Relaxed structures: AgMg(110) on N-ended Ta2N(−12−11) (ε-Fe2N structure)

The metal film is strained to fit the substrate, and the learned potential PET-MAD placed it. DFT then relaxed the substrate's upper half and the film's two nearest planes, with the rest of the film rigid.

The strained film alone (28 Ag and 28 Mg atoms), relaxed in r2SCAN+rVV10:
56
Lattice="-5.7922 7.0747 0 -8.6411 -7.0747 0 0 0 27.9097" pbc="T T F"
Mg -10.3 1.471 15.137
Mg -4.978 2.486 15.145
Mg -8.295 -3.572 15.173
Mg -11.945 -1.565 15.191
Mg -6.556 -0.557 15.194
Mg -1.198 0.461 15.167
Mg -8.712 4.507 15.182
Ag -10.949 -4.126 15.522
Ag -5.609 -3.128 15.525
Ag -9.267 -1.042 15.533
Ag -3.876 0.005 15.526
Ag -12.963 1.005 15.529
Ag -7.634 1.968 15.524
Ag -6.013 4.99 15.531
Ag -9.068 -5.103 17.666
Mg -6.395 -4.595 17.744
Mg -10.114 -2.583 17.717
Ag -7.429 -2.069 17.654
Mg -4.741 -1.561 17.72
Ag -2.055 -1.047 17.663
Mg -13.806 -0.546 17.718
Ag -11.125 -0.035 17.661
Mg -8.447 0.464 17.732
Ag -5.771 0.974 17.666
Mg -3.1 1.475 17.744
Ag -9.513 2.976 17.658
Mg -6.836 3.49 17.73
Ag -4.159 3.993 17.669
Ag -10.927 -4.091 20.039
Mg -8.248 -3.586 20.039
Ag -5.569 -3.08 20.039
Mg -11.965 -1.564 20.039
Ag -9.285 -1.059 20.039
Mg -6.606 -0.554 20.039
Ag -3.927 -0.048 20.039
Mg -1.248 0.457 20.039
Ag -13.002 0.962 20.039
Mg -10.323 1.467 20.039
Ag -7.644 1.973 20.039
Mg -4.965 2.478 20.039
Mg -8.682 4.5 20.039
Ag -6.003 5.005 20.039
Ag -9.068 -5.102 22.364
Mg -6.389 -4.596 22.364
Mg -10.106 -2.575 22.364
Ag -7.427 -2.07 22.364
Mg -4.748 -1.564 22.364
Ag -2.069 -1.059 22.364
Mg -13.823 -0.554 22.364
Ag -11.144 -0.048 22.364
Mg -8.465 0.457 22.364
Ag -5.786 0.962 22.364
Mg -3.106 1.467 22.364
Ag -9.502 2.984 22.364
Mg -6.823 3.489 22.364
Ag -4.144 3.994 22.364

The substrate's slab alone (24 N and 48 Ta atoms), relaxed in r2SCAN+rVV10:
72
Lattice="-5.7922 7.0747 0 -8.6411 -7.0747 0 0 0 27.9097" pbc="T T F"
N -8.851 -5.278 5.5
N -12.713 -0.562 5.501
N -5.496 -0.562 5.501
N -7.427 1.796 5.5
Ta -8.592 -3.21 5.649
Ta -10.634 -0.716 5.649
Ta -3.417 -0.716 5.649
Ta -7.167 3.865 5.649
Ta -12.475 1.602 5.676
Ta -5.259 1.602 5.676
Ta -5.735 -2.687 5.88
Ta -9.558 1.981 5.88
Ta -2.342 1.981 5.88
Ta -4.311 4.387 5.88
Ta -7.58 -0.298 5.95
Ta -0.363 -0.298 5.95
N -9.099 -1.541 6.813
N -1.882 -1.541 6.813
Ta -8.698 -5.167 7.843
Ta -10.605 -2.775 7.81
Ta -3.389 -2.775 7.81
Ta -12.574 -0.433 7.844
Ta -5.357 -0.433 7.844
Ta -7.274 1.908 7.843
N -5.528 -2.589 7.971
N -9.42 2.165 7.97
N -2.204 2.165 7.97
N -4.104 4.486 7.971
Ta -7.668 -2.338 8.197
Ta -9.597 0.018 8.198
Ta -2.381 0.018 8.198
Ta -11.54 2.368 8.208
Ta -4.323 2.368 8.208
Ta -6.243 4.736 8.197
N -7.217 -5.908 9.18
N -5.792 1.166 9.18
Ta -5.346 -2.418 10.13
Ta -9.217 2.31 10.13
Ta -2 2.31 10.13
Ta -3.922 4.657 10.13
Ta -7.249 -0.027 10.2
Ta -0.033 -0.027 10.2
N -7.47 -2.146 10.374
N -9.37 0.175 10.374
N -2.153 0.175 10.374
N -6.046 4.929 10.374
Ta -7.627 -4.297 10.512
Ta -9.603 -1.954 10.54
Ta -2.386 -1.954 10.54
Ta -11.509 0.445 10.512
Ta -4.293 0.445 10.512
Ta -6.203 2.778 10.512
N -11.124 -3.199 11.489
N -3.907 -3.199 11.489
Ta -5.411 -4.43 12.395
Ta -3.986 2.645 12.395
Ta -7.275 -2.021 12.537
Ta -9.209 0.342 12.537
Ta -1.992 0.342 12.537
Ta -5.85 5.054 12.537
Ta -9.568 -4.039 12.614
Ta -11.64 -1.508 12.614
Ta -4.424 -1.508 12.614
Ta -8.143 3.036 12.614
Ta -7.734 -6.333 12.798
N -7.48 -4.163 12.835
N -11.35 0.563 12.835
N -4.133 0.563 12.835
Ta -6.31 0.742 12.798
N -6.056 2.912 12.835
N -7.737 -0.426 13.645
N -0.52 -0.426 13.645

The strained film alone (28 Ag and 28 Mg atoms), relaxed in r2SCAN+rVV10:
56
Lattice="-5.7922 7.0747 0 -8.6411 -7.0747 0 0 0 27.9097" pbc="T T F"
Mg -8.812 -6.184 15.639
Mg -7.17 -3.152 15.639
Mg -10.887 -1.131 15.639
Mg -5.529 -0.12 15.639
Mg -9.246 1.901 15.639
Mg -3.887 2.912 15.639
Mg -7.604 4.933 15.639
Ag -9.848 -3.658 16.057
Ag -4.49 -2.647 16.057
Ag -8.207 -0.626 16.057
Ag -2.849 0.385 16.057
Ag -11.924 1.395 16.057
Ag -6.566 2.406 16.057
Ag -4.924 5.438 16.057
Ag -7.99 -4.671 18.147
Ag -11.707 -2.65 18.147
Ag -6.349 -1.639 18.147
Ag -0.991 -0.628 18.147
Ag -10.066 0.382 18.147
Ag -4.707 1.393 18.147
Ag -8.424 3.414 18.147
Mg -5.311 -4.165 18.246
Mg -9.028 -2.144 18.246
Mg -3.669 -1.133 18.246
Mg -12.744 -0.123 18.246
Mg -7.386 0.888 18.246
Mg -2.028 1.899 18.246
Mg -5.745 3.92 18.246
Mg -8.81 -6.187 20.525
Ag -9.848 -3.661 20.525
Mg -7.169 -3.155 20.525
Ag -4.489 -2.65 20.525
Mg -10.885 -1.134 20.525
Ag -8.206 -0.629 20.525
Mg -5.527 -0.123 20.525
Ag -2.848 0.382 20.525
Ag -11.923 1.393 20.525
Mg -9.244 1.898 20.525
Ag -6.565 2.403 20.525
Mg -3.886 2.909 20.525
Mg -7.603 4.93 20.525
Ag -4.924 5.435 20.525
Ag -7.989 -4.671 22.849
Mg -5.31 -4.166 22.849
Ag -11.706 -2.65 22.849
Mg -9.027 -2.145 22.849
Ag -6.348 -1.639 22.849
Mg -3.669 -1.134 22.849
Ag -0.99 -0.629 22.849
Mg -12.744 -0.123 22.849
Ag -10.065 0.382 22.849
Mg -7.386 0.887 22.849
Ag -4.706 1.393 22.849
Mg -2.027 1.898 22.849
Ag -8.423 3.414 22.849
Mg -5.744 3.919 22.849
